Relaxed structures: AlAs0.875P0.125/ZnSe0.9375Te0.0625 on ZnSe0.9375Te0.0625(110)

Each layer is strained to the substrate's lattice, and an alloy is one quasirandom cell.

Bulk AlAs0.875P0.125, strained in its (110) plane (16 Al, 14 As and 2 P atoms), relaxed in r2SCAN+rVV10:
32
Lattice="8.0257 0 0 0 11.35 0 0 0 7.946" pbc="T T T"
Al 4.016 0.033 0.951
As 2.013 4.247 0.984
As 6.013 4.248 0.984
Al 4.019 5.68 0.993
Al 8.019 5.671 0.987
As 2.015 9.948 0.987
As 6.011 9.945 0.987
Al 8.023 11.346 0.991
As 4.02 1.407 2.988
As 8.019 1.41 2.989
Al 2.009 2.822 2.986
Al 6.017 2.832 2.98
As 4.021 7.11 2.986
As 8.017 7.11 2.986
Al 2.013 8.52 2.982
Al 6.012 8.557 3.023
As 2.013 4.247 4.975
As 6.013 4.248 4.975
Al 0 5.662 4.973
Al 4.013 5.671 4.966
P 6.011 9.947 4.974
As 2.014 9.95 4.973
Al 4.055 11.346 5.008
Al 7.983 11.31 4.969
P 4.02 1.409 6.944
As 8.019 1.413 6.944
Al 2.05 2.786 6.946
As 4.022 7.11 6.946
As 8.017 7.11 6.946
Al 6.019 8.548 6.911
Al 5.977 2.795 6.953
Al 2.006 8.511 6.95

A superlattice of the two layers (32 Al, 28 As, 4 P, 30 Se, 2 Te and 32 Zn atoms), relaxed in r2SCAN:
128
Lattice="8.0257 0 0 0 11.35 0 0 0 31.9439" pbc="T T T"
Al 0.002 0.024 1.014
Al 4.009 0.019 1.03
As 2.004 4.319 1.038
As 6.02 4.316 0.988
Al 4.012 5.697 1.044
As 2.004 9.984 0.98
As 6.02 9.988 1.042
Al 8.025 5.702 1.052
As 4.021 1.478 3.001
As 8.016 1.478 2.982
Al 2.006 2.887 3.011
Al 6.017 2.908 2.981
As 4.024 7.194 2.986
As 8.013 7.193 3.003
Al 2.008 8.596 2.995
Al 6.015 8.642 3.076
Al 7.982 0.034 4.976
Al 4.054 0.072 5.026
As 2.014 4.316 4.997
As 6.011 4.316 4.986
Al 0 5.728 4.98
Al 4.012 5.743 4.965
As 2.014 10.025 4.988
P 6.009 10.026 5.018
As 8.02 1.489 6.948
As 4.021 7.18 6.949
Al 6.019 8.616 6.938
P 4.019 1.485 6.958
Al 2.05 2.861 6.967
Al 5.976 2.869 6.968
As 8.017 7.18 6.952
Al 2.006 8.583 6.964
Al 4.015 0.104 8.905
Al 8.024 0.07 8.941
As 2.013 4.321 8.948
As 6.013 4.321 8.947
Al 8.02 5.743 8.938
Al 4.018 5.751 8.942
As 2.015 10.019 8.949
As 6.011 10.019 8.95
As 4.019 1.483 10.934
As 8.02 1.483 10.938
Al 2.008 2.897 10.947
Al 6.018 2.905 10.945
As 4.021 7.179 10.934
As 8.018 7.179 10.934
Al 2.012 8.589 10.946
Al 6.013 8.622 10.974
Al 7.982 0.035 12.92
Al 4.055 0.068 12.947
As 2.012 4.322 12.94
As 6.014 4.323 12.948
Al 0.001 5.741 12.927
Al 4.012 5.748 12.92
As 2.013 10.022 12.943
P 6.011 10.02 12.916
Al 6.019 8.576 14.806
P 4.023 1.461 14.875
As 8.017 1.452 14.904
Al 2.046 2.791 14.852
Al 5.981 2.814 14.881
As 4.024 7.167 14.901
As 8.014 7.167 14.902
Al 2.007 8.534 14.882
Zn 4.007 0.07 16.748
Zn 0.008 0.013 16.832
Zn 0.001 5.663 16.782
Zn 4.009 5.679 16.792
Se 6.006 9.906 16.847
Se 2.015 4.193 16.853
Se 6.009 4.192 16.899
Se 2.021 9.901 16.911
Zn 6.014 8.332 18.749
Se 0.021 1.374 18.892
Se 3.997 1.367 18.862
Zn 6.018 2.749 18.909
Zn 2.013 2.79 18.874
Se 0.02 6.971 18.868
Se 3.991 6.969 18.882
Zn 2.01 8.419 18.891
Zn 0.086 0.002 20.908
Zn 3.928 -0.001 20.888
Se 2.009 4.185 20.892
Se 6.023 4.178 20.901
Zn 4.02 5.593 20.91
Zn 8.024 5.598 20.902
Se 2.006 9.847 20.893
Te 6.021 9.842 20.855
Se 0.015 1.365 22.93
Se 4.001 1.362 22.916
Zn 2.009 2.781 22.904
Zn 6.02 2.761 22.904
Se 0.019 6.989 22.922
Se 3.997 6.989 22.925
Zn 2.009 8.433 22.903
Zn 6.021 8.361 22.971
Se 2.007 4.171 24.907
Se 6.02 4.177 24.906
Zn 0.015 5.572 24.913
Zn 4 5.571 24.914
Se 2.007 9.85 24.904
Se 6.019 9.854 24.903
Zn 0.007 11.268 24.915
Zn 4.005 11.271 24.909
Zn 6.018 8.359 26.834
Se 0.013 1.363 26.906
Se 3.999 1.363 26.904
Zn 2.006 2.78 26.908
Zn 6.019 2.759 26.905
Se 0.017 6.987 26.91
Se 3.994 6.986 26.91
Zn 2.006 8.433 26.904
Se 2.005 4.174 28.928
Se 6.018 4.171 28.91
Zn 4.014 5.579 28.924
Zn 8.022 5.58 28.925
Se 2.007 9.847 28.911
Te 6.018 9.838 28.949
Zn 0.085 11.341 28.929
Zn 3.927 11.345 28.934
Se 0.016 1.412 30.943
Se 0.017 7.021 30.945
Se 3.993 7.02 30.941
Se 3.996 1.412 30.954
Zn 2.004 2.902 31.045
Zn 6.021 2.872 31.005
Zn 2.005 8.534 31.004
Zn 6.017 8.443 31.146
